Relaxed structures from a DFT study of cyclo[C(CHCH2)CHCHCHCH] adsorbed on Rh(211)

They can include metastable forms and reference structures, such as a clean host or a free molecule. Learned potentials proposed many of the starting structures, and made any amorphous part.

A slab (C7H7Rh72), relaxed in rev-vdW-DF2 with the first 36 atoms held:
86
Lattice="10.4379 0 0 -2.0876 10.227 0 0 0 25" pbc="T T F"
Rh 9.394 0.852 6
Rh 7.307 2.557 6
Rh 5.219 4.261 6
Rh 3.131 5.966 6
Rh 1.044 7.67 6
Rh -1.044 9.375 6
Rh 3.479 0 6.778
Rh 1.392 1.704 6.778
Rh -0.696 3.409 6.778
Rh 7.654 5.114 6.778
Rh 5.567 6.818 6.778
Rh 3.479 8.523 6.778
Rh 5.915 0.852 7.556
Rh 3.827 2.557 7.556
Rh 1.74 4.261 7.556
Rh -0.348 5.966 7.556
Rh 8.002 7.67 7.556
Rh 5.915 9.375 7.556
Rh 0 0 8.334
Rh 8.35 1.704 8.334
Rh 6.263 3.409 8.334
Rh 4.175 5.114 8.334
Rh 2.088 6.818 8.334
Rh 0 8.523 8.334
Rh 2.436 0.852 9.112
Rh 0.348 2.557 9.112
Rh 8.698 4.261 9.112
Rh 6.611 5.966 9.112
Rh 4.523 7.67 9.112
Rh 2.436 9.375 9.112
Rh 6.959 0 9.89
Rh 4.871 1.704 9.89
Rh 2.783 3.409 9.89
Rh 0.696 5.114 9.89
Rh -1.392 6.818 9.89
Rh 6.959 8.523 9.89
Rh 9.381 0.838 10.663
Rh 7.302 2.545 10.657
Rh 5.211 4.248 10.653
Rh 3.118 5.958 10.665
Rh 1.035 7.66 10.657
Rh -1.052 9.36 10.658
Rh 1.383 1.678 11.397
Rh 9.733 3.388 11.396
Rh 7.646 5.097 11.389
Rh 5.54 6.802 11.402
Rh 3.443 8.518 11.441
Rh 1.389 10.195 11.43
Rh 5.91 0.857 12.193
Rh 3.83 2.549 12.178
Rh 1.751 4.252 12.194
Rh -0.34 5.958 12.181
Rh 7.993 7.676 12.178
Rh 5.894 9.391 12.2
Rh 10.424 0.001 13.038
Rh 8.34 1.707 13.047
Rh 6.278 3.426 13.017
Rh 4.175 5.094 13.036
Rh 2.082 6.801 13.033
Rh -0.009 8.515 13.032
Rh 2.392 0.845 13.671
Rh 0.338 2.551 13.694
Rh 8.689 4.254 13.695
Rh 6.617 5.95 13.694
Rh 4.542 7.625 13.681
Rh 2.396 9.33 13.894
Rh 4.881 1.747 14.415
Rh 0.65 5.074 14.421
Rh 9.018 6.771 14.414
Rh 6.954 8.456 14.414
Rh 2.737 3.348 14.491
Rh 4.861 10.15 14.498
C 2.742 8.808 16.008
C 1.861 9.938 16.016
H 2.421 7.775 16.148
H 0.78 9.872 16.154
C 4.742 0.914 16.349
C 4.102 9.28 16.342
C 6.136 0.474 16.516
C 4.293 2.265 16.526
C 2.922 2.722 16.515
H 2.143 1.962 16.664
H 4.854 8.623 16.78
H 5.053 2.976 16.867
H 6.887 1.082 17.02
H 2.733 3.645 17.076

A slab (C7H7Rh72), relaxed in rev-vdW-DF2 with the first 36 atoms held:
86
Lattice="10.4379 0 0 -2.0876 10.227 0 0 0 25" pbc="T T F"
Rh 9.394 0.852 6
Rh 7.307 2.557 6
Rh 5.219 4.261 6
Rh 3.131 5.966 6
Rh 1.044 7.67 6
Rh -1.044 9.375 6
Rh 3.479 0 6.778
Rh 1.392 1.704 6.778
Rh -0.696 3.409 6.778
Rh 7.654 5.114 6.778
Rh 5.567 6.818 6.778
Rh 3.479 8.523 6.778
Rh 5.915 0.852 7.556
Rh 3.827 2.557 7.556
Rh 1.74 4.261 7.556
Rh -0.348 5.966 7.556
Rh 8.002 7.67 7.556
Rh 5.915 9.375 7.556
Rh 0 0 8.334
Rh 8.35 1.704 8.334
Rh 6.263 3.409 8.334
Rh 4.175 5.114 8.334
Rh 2.088 6.818 8.334
Rh 0 8.523 8.334
Rh 2.436 0.852 9.112
Rh 0.348 2.557 9.112
Rh 8.698 4.261 9.112
Rh 6.611 5.966 9.112
Rh 4.523 7.67 9.112
Rh 2.436 9.375 9.112
Rh 6.959 0 9.89
Rh 4.871 1.704 9.89
Rh 2.783 3.409 9.89
Rh 0.696 5.114 9.89
Rh -1.392 6.818 9.89
Rh 6.959 8.523 9.89
Rh -1.057 9.364 10.65
Rh 9.386 0.844 10.655
Rh 7.298 2.543 10.65
Rh 5.212 4.248 10.653
Rh 3.123 5.955 10.654
Rh 1.028 7.661 10.65
Rh 1.371 1.685 11.401
Rh 9.727 3.387 11.401
Rh 7.639 5.093 11.401
Rh 5.539 6.81 11.429
Rh 3.475 8.496 11.42
Rh 1.375 10.206 11.402
Rh 5.917 0.855 12.17
Rh 3.814 2.567 12.191
Rh 1.738 4.255 12.189
Rh -0.335 5.951 12.195
Rh 8.003 7.669 12.17
Rh 5.9 9.353 12.183
Rh 8.341 1.699 13.045
Rh 6.269 3.413 13.037
Rh 4.181 5.107 12.986
Rh 2.072 6.824 12.985
Rh -0.007 8.53 13.034
Rh 8.346 10.222 13.04
Rh 2.431 0.857 13.7
Rh 0.32 2.532 13.691
Rh 8.698 4.259 13.703
Rh 6.616 5.961 13.694
Rh 2.414 9.38 13.68
Rh 4.451 7.603 13.972
Rh 4.855 1.663 14.4
Rh 9.011 6.792 14.407
Rh 6.955 8.482 14.41
Rh 4.854 10.215 14.408
Rh 2.785 3.385 14.489
Rh 0.709 5.125 14.481
C 4.143 6.653 15.992
C 3.902 8.063 16.006
C 3.118 5.66 16.129
H 2.871 8.41 16.131
H 5.152 6.302 16.234
C 1.682 5.865 16.267
C 3.389 4.254 16.361
H 1.242 6.836 16.496
H 4.643 8.697 16.511
C 2.138 3.579 16.579
H 4.38 3.879 16.623
C 1.073 4.588 16.552
H 2.024 2.598 17.038
H 0.109 4.448 17.041

A slab (C7H7Rh72), relaxed in rev-vdW-DF2 with the first 36 atoms held:
86
Lattice="10.4379 0 0 -2.0876 10.227 0 0 0 25" pbc="T T F"
Rh 9.394 0.852 6
Rh 7.307 2.557 6
Rh 5.219 4.261 6
Rh 3.131 5.966 6
Rh 1.044 7.67 6
Rh -1.044 9.375 6
Rh 3.479 0 6.778
Rh 1.392 1.704 6.778
Rh -0.696 3.409 6.778
Rh 7.654 5.114 6.778
Rh 5.567 6.818 6.778
Rh 3.479 8.523 6.778
Rh 5.915 0.852 7.556
Rh 3.827 2.557 7.556
Rh 1.74 4.261 7.556
Rh -0.348 5.966 7.556
Rh 8.002 7.67 7.556
Rh 5.915 9.375 7.556
Rh 0 0 8.334
Rh 8.35 1.704 8.334
Rh 6.263 3.409 8.334
Rh 4.175 5.114 8.334
Rh 2.088 6.818 8.334
Rh 0 8.523 8.334
Rh 2.436 0.852 9.112
Rh 0.348 2.557 9.112
Rh 8.698 4.261 9.112
Rh 6.611 5.966 9.112
Rh 4.523 7.67 9.112
Rh 2.436 9.375 9.112
Rh 6.959 0 9.89
Rh 4.871 1.704 9.89
Rh 2.783 3.409 9.89
Rh 0.696 5.114 9.89
Rh -1.392 6.818 9.89
Rh 6.959 8.523 9.89
Rh 9.383 0.844 10.656
Rh 7.298 2.55 10.657
Rh 5.211 4.251 10.655
Rh 3.124 5.95 10.66
Rh 1.036 7.659 10.659
Rh -1.051 9.369 10.651
Rh 1.366 1.69 11.395
Rh 9.717 3.397 11.415
Rh 7.636 5.093 11.435
Rh 5.566 6.779 11.432
Rh 3.468 8.497 11.394
Rh 1.376 10.211 11.391
Rh 5.914 0.854 12.174
Rh 3.813 2.564 12.183
Rh 1.718 4.276 12.201
Rh -0.352 5.956 12.197
Rh 8.007 7.655 12.182
Rh 5.921 9.369 12.172
Rh 8.35 1.705 13.039
Rh 6.246 3.39 13.006
Rh 4.159 5.115 13.032
Rh 2.08 6.827 13.032
Rh 0.009 8.522 13.024
Rh -2.082 10.218 13.036
Rh 2.425 0.832 13.693
Rh 0.349 2.53 13.683
Rh 4.5 7.674 13.688
Rh 2.429 9.369 13.693
Rh 8.688 4.245 13.762
Rh 6.557 5.95 13.893
Rh 4.826 1.648 14.412
Rh 2.775 3.341 14.413
Rh 6.897 8.556 14.409
Rh 4.827 10.2 14.411
Rh 0.737 5.06 14.515
Rh 9.018 6.856 14.45
C 8.157 4.388 15.825
C 6.752 4.829 15.786
H 5.915 4.134 15.875
C 6.684 6.223 16.108
H 8.399 3.388 16.205
C 8.945 5.573 16.254
C 8.048 6.7 16.389
C -0.07 5.576 16.529
H 5.789 6.721 16.483
H 0.269 3.419 16.628
C 0.737 4.405 16.562
H 0.35 6.518 16.895
H 1.719 4.476 17.037
H 8.256 7.585 16.994

A slab (C7H7Rh72), relaxed in rev-vdW-DF2 with the first 36 atoms held:
86
Lattice="10.4379 0 0 -2.0876 10.227 0 0 0 25" pbc="T T F"
Rh 9.394 0.852 6
Rh 7.307 2.557 6
Rh 5.219 4.261 6
Rh 3.131 5.966 6
Rh 1.044 7.67 6
Rh -1.044 9.375 6
Rh 3.479 0 6.778
Rh 1.392 1.704 6.778
Rh -0.696 3.409 6.778
Rh 7.654 5.114 6.778
Rh 5.567 6.818 6.778
Rh 3.479 8.523 6.778
Rh 5.915 0.852 7.556
Rh 3.827 2.557 7.556
Rh 1.74 4.261 7.556
Rh -0.348 5.966 7.556
Rh 8.002 7.67 7.556
Rh 5.915 9.375 7.556
Rh 0 0 8.334
Rh 8.35 1.704 8.334
Rh 6.263 3.409 8.334
Rh 4.175 5.114 8.334
Rh 2.088 6.818 8.334
Rh 0 8.523 8.334
Rh 2.436 0.852 9.112
Rh 0.348 2.557 9.112
Rh 8.698 4.261 9.112
Rh 6.611 5.966 9.112
Rh 4.523 7.67 9.112
Rh 2.436 9.375 9.112
Rh 6.959 0 9.89
Rh 4.871 1.704 9.89
Rh 2.783 3.409 9.89
Rh 0.696 5.114 9.89
Rh -1.392 6.818 9.89
Rh 6.959 8.523 9.89
Rh 9.391 0.843 10.656
Rh 7.299 2.544 10.656
Rh 5.215 4.257 10.651
Rh 3.123 5.956 10.657
Rh 1.032 7.659 10.662
Rh -1.052 9.369 10.657
Rh 9.732 3.379 11.412
Rh 7.643 5.085 11.397
Rh 5.556 6.803 11.386
Rh 3.463 8.511 11.385
Rh 1.357 10.218 11.429
Rh 1.376 1.679 11.461
Rh 5.904 0.859 12.171
Rh 3.808 2.562 12.188
Rh 1.736 4.262 12.174
Rh -0.332 5.95 12.195
Rh 8.007 7.662 12.177
Rh 5.915 9.376 12.173
Rh 8.343 1.703 13.036
Rh 6.241 3.408 13.038
Rh 4.169 5.124 13.032
Rh 2.103 6.817 13.038
Rh 0.001 8.494 13.017
Rh 8.328 10.214 13.017
Rh 8.655 4.264 13.679
Rh 6.588 5.955 13.691
Rh 4.515 7.661 13.688
Rh 2.452 9.351 13.688
Rh 0.306 2.545 13.784
Rh 2.439 0.755 13.896
Rh 4.904 1.651 14.406
Rh 2.765 3.398 14.429
Rh 8.978 6.79 14.407
Rh 6.912 8.475 14.414
Rh 4.856 10.177 14.413
Rh 0.636 5.095 14.478
C -0.207 10.202 15.832
C 0.357 2.629 15.935
H -1.297 10.123 15.866
C 2.516 1.211 16.114
H 0.327 9.276 16.058
H -0.338 1.831 16.222
C 1.814 2.479 16.182
C 0.047 4.033 16.279
H 3.539 1.197 16.515
C 2.365 3.764 16.544
H 9.493 4.348 16.606
C 1.266 4.718 16.596
H 3.334 3.93 17.019
H 1.337 5.685 17.094

A slab (C7H7Rh72), relaxed in rev-vdW-DF2 with the first 36 atoms held:
86
Lattice="10.4379 0 0 -2.0876 10.227 0 0 0 25" pbc="T T F"
Rh 9.394 0.852 6
Rh 7.307 2.557 6
Rh 5.219 4.261 6
Rh 3.131 5.966 6
Rh 1.044 7.67 6
Rh -1.044 9.375 6
Rh 3.479 0 6.778
Rh 1.392 1.704 6.778
Rh -0.696 3.409 6.778
Rh 7.654 5.114 6.778
Rh 5.567 6.818 6.778
Rh 3.479 8.523 6.778
Rh 5.915 0.852 7.556
Rh 3.827 2.557 7.556
Rh 1.74 4.261 7.556
Rh -0.348 5.966 7.556
Rh 8.002 7.67 7.556
Rh 5.915 9.375 7.556
Rh 0 0 8.334
Rh 8.35 1.704 8.334
Rh 6.263 3.409 8.334
Rh 4.175 5.114 8.334
Rh 2.088 6.818 8.334
Rh 0 8.523 8.334
Rh 2.436 0.852 9.112
Rh 0.348 2.557 9.112
Rh 8.698 4.261 9.112
Rh 6.611 5.966 9.112
Rh 4.523 7.67 9.112
Rh 2.436 9.375 9.112
Rh 6.959 0 9.89
Rh 4.871 1.704 9.89
Rh 2.783 3.409 9.89
Rh 0.696 5.114 9.89
Rh -1.392 6.818 9.89
Rh 6.959 8.523 9.89
Rh -1.052 9.363 10.648
Rh 9.379 0.838 10.658
Rh 7.302 2.549 10.657
Rh 5.209 4.245 10.655
Rh 3.111 5.955 10.673
Rh 1.041 7.653 10.669
Rh 1.379 1.679 11.394
Rh 9.731 3.393 11.386
Rh 7.644 5.098 11.386
Rh 5.54 6.799 11.386
Rh 3.446 8.5 11.423
Rh 1.387 10.194 11.416
Rh 5.912 0.849 12.193
Rh 3.845 2.542 12.193
Rh 1.744 4.259 12.184
Rh -0.34 5.964 12.186
Rh 7.997 7.669 12.168
Rh 5.896 9.387 12.188
Rh 8.351 1.714 13.028
Rh 6.264 3.405 13.037
Rh 4.185 5.1 13.026
Rh -0.029 8.52 13
Rh 8.338 10.224 13.031
Rh 2.097 6.802 13.259
Rh 2.387 0.864 13.675
Rh 0.321 2.545 13.689
Rh 8.68 4.238 13.689
Rh 6.611 5.939 13.685
Rh 4.574 7.633 13.676
Rh 2.383 9.353 13.808
Rh 2.721 3.365 14.406
Rh 8.987 6.757 14.408
Rh 6.963 8.458 14.403
Rh 4.81 1.683 14.487
Rh 0.607 5.009 14.463
Rh 4.879 10.183 14.459
C 2.15 7.015 15.406
H 3.165 6.738 15.733
C 1.752 8.404 15.665
H 0.678 8.583 15.801
H 1.422 6.29 15.873
C 2.631 9.47 16.024
C 4.297 0.64 16.302
C 4.088 9.412 16.279
C 6.628 0.519 16.563
H 3.282 0.888 16.617
C 5.472 1.413 16.579
H 4.592 8.498 16.596
H 7.585 0.774 17.016
H 5.487 2.395 17.05
